Relaxed surfaces of In2O3 (Ia-3)

Miller indices refer to the conventional cell with roughly a = 10.2 Å. A slab's termination, or an adsorbate's site, needn't be the most stable one. Unless it was free, the lattice is the bulk crystal's, which may come from another functional.

A (111) slab (64 In and 96 O atoms), relaxed in r2SCAN:
160
Lattice="14.3653 0 0 7.1827 12.4407 0 0 0 25.2121" pbc="T T F"
O 5.474 3.089 7.188
O 8.953 3.197 7.188
O 7.12 6.155 7.188
O 7.424 0.048 7.533
O 3.512 5.987 7.533
O 10.611 6.405 7.533
O 14.55 6.299 7.597
O 12.546 9.132 7.597
O 16.001 9.451 7.597
O 16.251 3.328 7.682
O 9.122 9.144 7.682
O 17.723 12.41 7.682
In 7.183 4.147 7.98
In 12.563 7.026 7.991
In 16.365 7.367 7.991
In 14.168 10.489 7.991
In 5.716 1.22 8.14
In 10.451 4.34 8.14
In 5.381 6.881 8.14
In 8.986 1.338 8.276
In 3.849 3.99 8.276
In 14.474 4.241 8.252
In 8.714 7.113 8.276
In 10.801 10.226 8.252
In 17.821 10.414 8.252
In 12.263 0.841 8.507
In 1.779 1.4 8.507
In 7.506 10.2 8.507
O 14.011 1.994 8.55
O 19.998 11.137 8.55
O 9.087 11.751 8.55
O 12.481 4.836 8.747
O 18.302 8.391 8.747
O 12.312 11.655 8.747
O 3.842 1.821 9.03
O 10.867 2.417 9.03
O 6.839 8.203 9.03
O 7.206 2.27 9.256
O 5.545 5.065 9.256
O 8.797 5.106 9.256
O 16.007 7.285 10.09
O 12.671 7.377 10.09
O 14.418 10.22 10.09
O 14.686 4.227 10.386
O 10.683 10.049 10.386
O 17.726 10.605 10.386
O 9.156 0.75 10.53
O 3.255 4.136 10.53
O 9.137 7.554 10.53
O 12.493 0.742 10.654
O 1.578 1.251 10.654
O 7.477 10.448 10.654
In 12.807 5.313 10.916
In 17.725 8.435 10.916
In 12.563 11.133 10.916
In 14.082 2.21 10.97
In 19.776 11.09 10.97
In 9.239 11.581 10.97
In 14.365 8.294 11.12
In 3.596 2.106 11.157
In 10.743 2.061 11.157
In 7.209 8.273 11.157
In 7.459 1.955 11.32
In 5.146 5.003 11.32
In 8.943 5.483 11.32
In 16.185 5.461 11.331
In 11.002 8.135 11.331
In 15.909 11.286 11.331
O 3.905 0.018 11.736
O 5.556 2.868 11.672
O 9.104 3.378 11.672
O 12.397 3.372 11.736
O 6.888 6.195 11.672
O 5.246 9.05 11.736
O 11.047 5.992 11.9
O 18.018 6.571 11.9
O 14.031 12.319 11.9
O 14.321 6.363 12.147
O 16.06 9.221 12.147
O 12.715 9.298 12.147
O 14.41 1.931 13.065
O 8.833 11.436 13.065
O 19.853 11.514 13.065
O 10.712 1.723 13.313
O 3.318 2.302 13.313
O 7.517 8.416 13.313
O 7.477 2.098 13.54
O 5.261 4.916 13.54
O 16.333 4.922 13.476
O 8.809 5.426 13.54
O 10.461 8.276 13.476
O 16.302 11.684 13.476
In 3.363 0.159 13.881
In 5.423 2.811 13.892
In 12.546 2.833 13.881
In 9.219 3.291 13.892
In 6.906 6.339 13.892
In 5.639 9.448 13.881
In 0 0 14.092
In 7.157 0.021 14.055
In 3.622 6.233 14.055
In 10.769 6.187 14.055
In 14.649 6.084 14.242
In 12.309 9.153 14.242
In 16.138 9.645 14.242
In 15.923 2.98 14.296
In 8.985 9.601 14.296
In 18.188 12.3 14.296
O 12.787 7.043 14.558
O 16.238 7.552 14.558
O 14.071 10.286 14.558
O 5.228 0.74 14.682
O 11.111 4.158 14.682
O 5.21 7.543 14.682
O 14.044 4.066 14.826
O 18.187 10.129 14.826
O 10.865 10.686 14.826
O 1.695 0.917 15.122
O 12.724 1.009 15.122
O 7.13 10.515 15.122
O 5.568 3.188 15.956
O 8.82 3.228 15.956
O 7.159 6.024 15.956
O 7.527 0.091 16.182
O 3.498 5.877 16.182
O 10.523 6.473 16.182
O 16.249 3.458 16.465
O 9.236 9.08 16.465
O 17.611 12.343 16.465
O 14.72 6.3 16.662
In 12.586 6.894 16.705
In 16.468 7.453 16.705
O 12.461 8.984 16.662
O 15.915 9.598 16.662
In 14.042 10.535 16.705
In 5.652 1.181 16.936
In 10.517 4.304 16.936
In 5.38 6.956 16.936
In 14.257 4.053 16.96
In 18.092 10.32 16.96
In 10.747 10.508 16.96
In 8.984 1.413 17.072
In 3.914 3.953 17.072
In 8.649 7.074 17.072
In 12.366 0.927 17.221
In 1.803 1.268 17.221
In 7.183 4.147 17.233
In 7.38 10.246 17.221
O 12.48 4.966 17.53
O 18.19 8.325 17.53
O 12.426 11.591 17.53
O 14.181 1.995 17.615
O 19.913 11.284 17.615
O 9.002 11.603 17.615
O 3.754 1.888 17.679
O 10.853 2.307 17.679
O 6.941 8.246 17.679
O 7.245 2.138 18.024
O 5.412 5.097 18.024
O 8.891 5.205 18.024
